Relaxed structures from a DFT study of interstitial F in amorphous In-Ga-Zn oxide (In:Ga:Zn = 5:1:6)

They can include metastable forms and reference structures, such as a clean host or a free molecule. Learned potentials proposed many of the starting structures, and made any amorphous part.

A periodic cell (FGa6In30O90Zn36, charge -1), relaxed in r2SCAN:
163
Lattice="12.7649 0 0 0 12.7649 0 0 0 12.7649" pbc="T T T"
Ga 4.979 12.682 0.045
O 3.412 0.883 0.063
O 2.973 4.418 0.245
Zn 3.199 6.612 0.158
Ga 1.859 12.66 0.225
Zn 7.281 8.401 0.338
O 9.392 12.621 0.339
Zn 10.319 7.793 0.437
O 7.361 10.461 0.392
O 8.586 6.918 0.506
Zn 9.065 2.41 0.728
Zn 5.85 4.878 0.65
O 5.12 6.683 0.686
Zn 3.631 2.695 0.755
O 5.562 2.964 0.763
O 0.026 4.815 0.908
O 9.63 4.341 0.959
O 11.103 2.055 1.156
Ga 11.36 3.864 1.529
O 10.108 9.477 1.52
O 4.098 9.946 1.697
O 2.151 6.611 1.777
O 0.561 9.251 1.772
Zn 1.896 4.5 1.924
In 0.159 7.035 1.851
O 5.268 12.733 1.944
O 1.783 12.189 1.973
O 8.147 1.493 2.097
Zn 6.25 1.747 2.097
O 11.313 12.277 2.125
In 6.069 10.607 2.168
O 10.904 6.652 2.289
O 6.86 8.55 2.265
O 6.824 5.438 2.388
In 8.904 5.834 2.357
Ga 5.803 7.052 2.37
Zn 9.057 12.492 2.352
O 2.796 2.573 2.596
In 11.753 10.39 2.751
In 2.363 10.199 2.882
In 3.297 0.502 2.959
Zn 8.748 9.201 3.061
In 11.623 1.25 3.209
O 7.952 11.073 3.214
O 11.712 3.42 3.31
Zn 2.867 6.747 3.599
O 4.808 6.84 3.839
Zn 8.423 2.193 3.924
O 6.444 2.656 3.889
O 8.947 4.148 3.863
O 2.097 4.953 3.926
O 8.791 7.315 3.991
Zn 6.898 4.541 4.109
O 0.262 7.238 4.096
O 3.323 11.544 4.111
O 9.716 0.756 4.177
O 10.577 9.558 4.242
O 0.573 10.484 4.17
In 10.917 7.415 4.302
O 2.77 8.596 4.344
F 5.653 10.162 4.295
O 0.408 1.019 4.561
Ga 10.574 3.964 4.675
In 2.847 3.135 4.752
O 3.849 1.277 4.857
Zn 0.964 8.76 5.078
Zn 7.395 11.254 5.083
Zn 0.6 5.353 5.201
O 11.321 5.502 5.241
In 4.693 8.376 5.292
Zn 0.634 12.023 5.329
In 5.762 1.828 5.676
O 6.999 5.466 5.766
O 10.743 2.65 5.924
In 4.124 11.984 5.914
O 6.162 12.527 5.852
Zn 9.854 0.068 5.962
O 1.236 3.479 6.03
Zn 12.654 2.067 6.069
In 8.271 7.211 6.123
O 6.665 8.499 6.104
O 4.438 3.422 6.319
O 8.861 11.055 6.347
O 11.634 11.97 6.341
Zn 5.2 5.225 6.438
O 10.358 7.926 6.365
In 10.813 9.986 6.353
O 7.587 2.475 6.546
O 4.013 6.708 6.486
O 2.04 11.942 6.709
O 4.266 9.921 6.836
O 0.455 9.154 6.913
Zn 11.115 6.222 7.102
Zn 7.786 4.333 7.248
O 0.324 5.758 7.238
O 9.215 5.701 7.446
O 4.173 0.651 7.729
In 2.314 9.964 7.689
Zn 10.585 2.913 7.79
O 9.582 0.323 8.021
Zn 0.46 7.507 8.019
In 6.135 9.271 7.96
O 12.366 2.399 8.094
In 1.098 3.935 8.112
Ga 2.321 0.187 8.304
O 6.018 4.501 8.29
Zn 11.556 12.324 8.308
In 8.037 1.644 8.391
In 4.333 2.837 8.5
In 3.714 6.587 8.511
O 8.213 8.996 8.485
O 10.761 10.478 8.522
In 8.65 11.077 8.562
O 2.972 4.631 8.667
O 2.241 8.052 8.703
O 2.183 1.95 8.866
O 9.167 3.34 8.91
Zn 5.386 12.601 8.937
O 5.469 7.646 9.032
O 6.432 11.08 8.968
O 11.509 7.093 9.098
O 2.833 11.337 9.203
O 0.455 12.584 9.206
O 6.251 1.585 9.329
Zn 9.87 5.799 9.336
In 11.171 8.992 9.877
In 6.327 5.65 9.972
In 0.325 1.754 10.171
O 8.27 6.335 10.239
Zn 8.184 8.257 10.241
Zn 1.253 11.204 10.334
O 0.726 3.852 10.38
O 0.405 9.367 10.42
O 4.367 3.052 10.592
O 4.338 6.02 10.613
Zn 1.797 7.997 10.611
Zn 10.034 3.005 10.71
O 8.478 11.442 10.671
O 11.11 1.449 10.789
In 2.822 4.449 10.895
O 10.566 4.902 11
Zn 4.908 7.906 11.043
Zn 6.617 10.706 11.21
O 1.624 6.23 11.289
O 6.609 8.669 11.316
In 6.253 2.619 11.418
O 9.755 8.787 11.361
Zn 8.262 0.367 11.601
O 8.456 2.315 11.627
In 12.511 5.458 11.587
O 6.892 4.635 11.745
O 3.23 8.352 11.845
O 4.823 11.21 11.761
O 6.4 0.653 12.018
Zn 8.762 5.379 12.018
O 0.629 0.89 12.138
O 11.503 11.041 12.059
O 1.807 10.964 12.195
In 0.136 9.616 12.545
In 9.433 10.594 12.528
In 11.41 0.354 12.639
O 12.17 7.518 12.593
Zn 3.578 10.047 12.62

A periodic cell (FGa6In30O90Zn36, charge -1), relaxed in HSE06:
163
Lattice="12.7649 0 0 0 12.7649 0 0 0 12.7649" pbc="T T T"
Ga 4.968 12.689 0.045
O 3.405 0.885 0.051
O 2.964 4.409 0.233
Zn 3.2 6.601 0.165
Ga 1.859 12.661 0.228
Zn 7.297 8.398 0.342
O 9.405 12.621 0.33
Zn 10.335 7.803 0.434
O 7.381 10.459 0.404
O 8.608 6.914 0.498
Zn 5.87 4.877 0.646
Zn 9.077 2.408 0.727
O 5.113 6.665 0.709
Zn 3.634 2.696 0.761
O 5.565 2.964 0.754
O 0.021 4.795 0.911
O 9.649 4.335 0.963
O 11.111 2.037 1.172
Ga 11.365 3.842 1.537
O 10.117 9.487 1.507
O 4.097 9.974 1.703
O 2.133 6.598 1.777
O 0.554 9.267 1.768
Zn 1.891 4.501 1.92
In 0.161 7.061 1.855
O 5.264 12.739 1.936
O 1.81 12.202 1.976
O 8.155 1.489 2.094
Zn 6.26 1.745 2.086
In 6.069 10.601 2.159
O 11.284 12.268 2.16
In 8.924 5.834 2.341
O 10.915 6.66 2.287
O 6.856 8.548 2.256
O 6.849 5.446 2.38
Ga 5.814 7.046 2.375
Zn 9.066 12.489 2.35
O 2.808 2.571 2.604
In 11.762 10.393 2.755
In 2.38 10.222 2.899
In 3.312 0.508 2.965
Zn 8.75 9.21 3.036
In 11.603 1.238 3.229
O 7.938 11.076 3.205
O 11.707 3.402 3.314
Zn 2.878 6.752 3.585
O 4.817 6.847 3.841
Zn 8.426 2.199 3.912
O 6.447 2.651 3.885
O 8.962 4.152 3.851
O 2.109 4.953 3.934
O 8.799 7.305 3.971
Zn 6.916 4.533 4.09
O 0.253 7.256 4.086
O 3.349 11.56 4.115
O 9.707 0.767 4.198
O 10.576 9.555 4.224
O 0.586 10.492 4.156
In 10.917 7.42 4.288
O 2.786 8.602 4.332
F 5.67 10.131 4.291
O 0.362 0.999 4.585
Ga 10.581 3.978 4.67
In 2.853 3.144 4.753
O 3.842 1.297 4.856
Zn 0.976 8.771 5.066
Zn 7.361 11.274 5.067
Zn 0.61 5.359 5.206
O 11.329 5.517 5.226
In 4.691 8.363 5.305
Zn 0.611 12.005 5.355
In 5.758 1.837 5.663
O 6.998 5.447 5.753
O 6.129 12.545 5.834
O 10.746 2.681 5.927
In 4.106 11.999 5.927
Zn 9.836 0.068 5.979
O 1.258 3.48 6.036
Zn 12.655 2.099 6.066
In 8.26 7.173 6.08
O 6.657 8.452 6.127
O 4.442 3.412 6.333
O 10.324 7.935 6.332
In 10.7 9.989 6.331
O 8.813 11.063 6.348
O 11.598 11.922 6.338
O 7.571 2.472 6.549
Zn 5.206 5.218 6.454
O 4.024 6.706 6.506
O 2.042 11.94 6.718
O 4.276 9.921 6.834
O 0.54 9.135 6.915
Zn 11.115 6.251 7.083
O 0.327 5.749 7.238
Zn 7.784 4.333 7.252
O 9.221 5.699 7.433
O 4.163 0.645 7.746
In 2.345 9.948 7.699
Zn 10.597 2.936 7.789
O 9.547 0.304 8.035
Zn 0.498 7.498 8.008
In 6.148 9.259 7.961
O 12.376 2.432 8.102
In 1.108 3.939 8.115
Ga 2.315 0.175 8.312
O 6.023 4.514 8.296
Zn 11.557 12.274 8.297
In 8.034 1.653 8.378
In 4.318 2.829 8.498
In 3.722 6.583 8.521
O 8.208 9.017 8.507
O 10.733 10.456 8.508
In 8.629 11.082 8.582
O 2.974 4.63 8.667
O 2.264 8.041 8.735
O 2.179 1.936 8.873
O 9.165 3.326 8.902
O 6.43 11.079 8.938
Zn 5.401 12.612 8.941
O 11.494 7.115 9.042
O 5.464 7.654 9.04
O 2.804 11.323 9.208
O 0.437 12.588 9.207
O 6.267 1.587 9.326
Zn 9.87 5.83 9.333
In 11.172 8.984 9.854
In 6.327 5.649 9.971
In 0.327 1.757 10.168
O 8.261 6.339 10.232
Zn 8.18 8.262 10.256
Zn 1.229 11.203 10.342
O 0.746 3.841 10.388
O 0.384 9.36 10.437
O 4.378 3.063 10.573
O 4.346 6.016 10.606
Zn 1.791 7.991 10.631
Zn 10.019 3.011 10.705
O 8.46 11.44 10.682
O 11.127 1.481 10.807
In 2.83 4.449 10.891
O 10.584 4.916 10.992
Zn 4.9 7.91 11.033
Zn 6.615 10.694 11.236
O 1.615 6.214 11.283
O 6.605 8.664 11.331
O 9.776 8.803 11.348
In 6.25 2.621 11.411
Zn 8.24 0.364 11.628
O 8.449 2.317 11.633
In 12.528 5.421 11.613
O 6.895 4.63 11.73
O 4.826 11.206 11.782
O 3.232 8.345 11.859
O 6.377 0.663 12.007
Zn 8.768 5.384 12.005
O 0.626 0.872 12.129
O 11.508 11.059 12.078
O 1.793 10.963 12.204
In 9.445 10.601 12.519
In 11.409 0.368 12.629
O 12.189 7.518 12.605
In 0.119 9.624 12.55
Zn 3.563 10.048 12.626

A periodic cell (Ga6In30O90Zn36), relaxed in r2SCAN:
162
Lattice="12.7649 0 0 0 12.7649 0 0 0 12.7649" pbc="T T T"
O 3.418 0.93 0.039
Zn 3.209 6.714 0.15
O 2.956 4.422 0.27
Zn 7.177 8.414 0.367
Ga 1.878 12.716 0.355
Zn 10.269 7.837 0.502
O 7.3 10.464 0.463
O 9.37 12.585 0.518
Zn 5.866 4.906 0.628
O 8.521 6.968 0.565
O 5.581 2.987 0.695
O 5.12 6.698 0.689
Zn 9.044 2.469 0.788
Zn 3.635 2.718 0.794
O 12.747 4.879 0.898
O 9.598 4.404 0.993
O 11.045 2.091 1.132
Ga 11.332 3.898 1.517
O 10.072 9.542 1.623
O 4.087 9.784 1.625
O 5.417 0.017 1.817
Zn 1.843 4.644 1.848
O 2.128 6.704 1.75
O 0.563 9.285 1.821
In 0.12 7.101 1.852
O 11.81 12.329 1.973
Zn 6.232 1.922 2.129
O 2.09 12.16 2.087
O 8.107 1.591 2.181
In 5.931 10.633 2.201
O 10.863 6.718 2.308
O 6.744 8.587 2.348
O 6.79 5.449 2.429
In 8.867 5.872 2.407
Ga 5.747 7.044 2.396
Zn 8.729 12.517 2.429
O 3.09 2.438 2.685
In 11.826 10.475 2.806
In 2.505 10.191 2.937
In 3.635 0.408 2.999
Zn 8.646 9.199 3.033
In 11.592 1.252 3.154
O 11.671 3.422 3.292
O 7.755 11.02 3.346
Zn 2.798 6.726 3.597
O 2.044 4.89 3.827
O 8.89 4.171 3.91
O 4.742 6.805 3.858
O 4.184 11.228 3.945
O 6.372 2.686 3.955
O 8.774 7.42 4.03
O 9.702 0.663 4.127
Zn 8.395 2.202 4.062
O 0.274 7.242 4.103
Zn 6.863 4.584 4.181
O 0.767 10.578 4.192
In 10.909 7.477 4.318
O 10.774 9.623 4.343
O 2.762 8.581 4.388
O 0.345 1.064 4.569
In 2.817 3.052 4.715
Ga 10.547 3.978 4.656
O 3.797 1.093 4.974
Zn 0.929 8.799 5.062
Zn 0.571 5.329 5.162
O 11.303 5.521 5.188
Zn 7.42 11.092 5.274
In 4.623 8.275 5.359
Zn 0.596 12.099 5.372
In 5.74 1.764 5.724
O 6.962 5.629 5.799
O 10.69 2.668 5.918
O 6.636 8.871 5.894
O 6.213 12.456 5.94
Zn 9.899 12.763 5.944
O 1.237 3.508 6.012
In 4.156 11.912 5.954
Zn 12.615 2.11 6.072
In 8.236 7.401 6.193
O 4.404 3.362 6.301
O 10.356 7.931 6.395
O 8.963 11.001 6.403
O 11.675 11.997 6.428
O 7.606 2.525 6.459
Zn 5.178 5.157 6.464
O 3.982 6.642 6.503
In 10.945 9.965 6.473
O 2.081 11.917 6.672
O 4.197 9.869 6.845
O 0.373 9.154 6.91
Zn 11.055 6.167 7.054
Zn 7.782 4.402 7.221
O 0.229 5.743 7.256
O 9.181 5.765 7.479
In 2.229 9.953 7.715
O 4.196 0.605 7.784
Zn 10.592 2.976 7.794
In 6.072 9.353 7.929
O 9.566 0.308 8.027
O 12.356 2.418 8.092
In 1.085 3.942 8.114
Zn 0.352 7.496 8.057
Ga 2.341 0.176 8.305
In 8.06 1.677 8.309
O 6.012 4.514 8.266
O 8.14 8.944 8.372
Zn 11.519 12.384 8.399
In 4.301 2.825 8.51
In 3.674 6.595 8.528
O 10.763 10.487 8.62
In 8.666 11.061 8.598
O 2.954 4.636 8.674
O 2.165 8.029 8.676
O 2.187 1.95 8.847
O 9.165 3.349 8.918
O 5.441 7.687 8.955
O 6.468 11.111 8.971
Zn 5.461 12.669 9.028
O 6.268 1.691 9.241
O 11.517 7.159 9.243
O 2.793 11.309 9.203
O 0.465 12.615 9.234
Zn 9.893 5.894 9.365
In 6.331 5.663 9.949
In 11.193 9.069 10.057
In 0.343 1.767 10.222
O 8.258 6.375 10.244
Zn 8.154 8.291 10.195
O 0.726 3.865 10.395
Zn 1.268 11.27 10.404
O 0.445 9.427 10.484
O 4.374 3.087 10.593
O 4.346 6.054 10.592
Zn 1.764 8.009 10.605
Zn 10.029 2.999 10.722
O 8.481 11.446 10.73
O 11.115 1.43 10.81
In 2.82 4.471 10.915
O 10.542 4.912 11.016
Zn 4.902 7.967 10.96
Zn 6.612 10.735 11.246
O 1.619 6.252 11.318
O 6.598 8.705 11.3
In 6.288 2.651 11.367
O 9.663 8.79 11.406
In 12.48 5.517 11.561
Zn 8.296 0.37 11.695
O 8.473 2.311 11.69
O 6.907 4.661 11.725
O 4.801 11.233 11.737
O 6.375 0.628 11.784
O 3.237 8.392 11.779
Zn 8.757 5.443 12.037
O 11.429 11.007 12.007
O 0.636 0.899 12.216
O 1.785 11.037 12.278
O 12.12 7.592 12.605
In 0.134 9.685 12.609
Zn 3.544 10.086 12.579
In 9.379 10.583 12.598
In 11.406 0.334 12.674
Ga 4.988 12.752 12.716
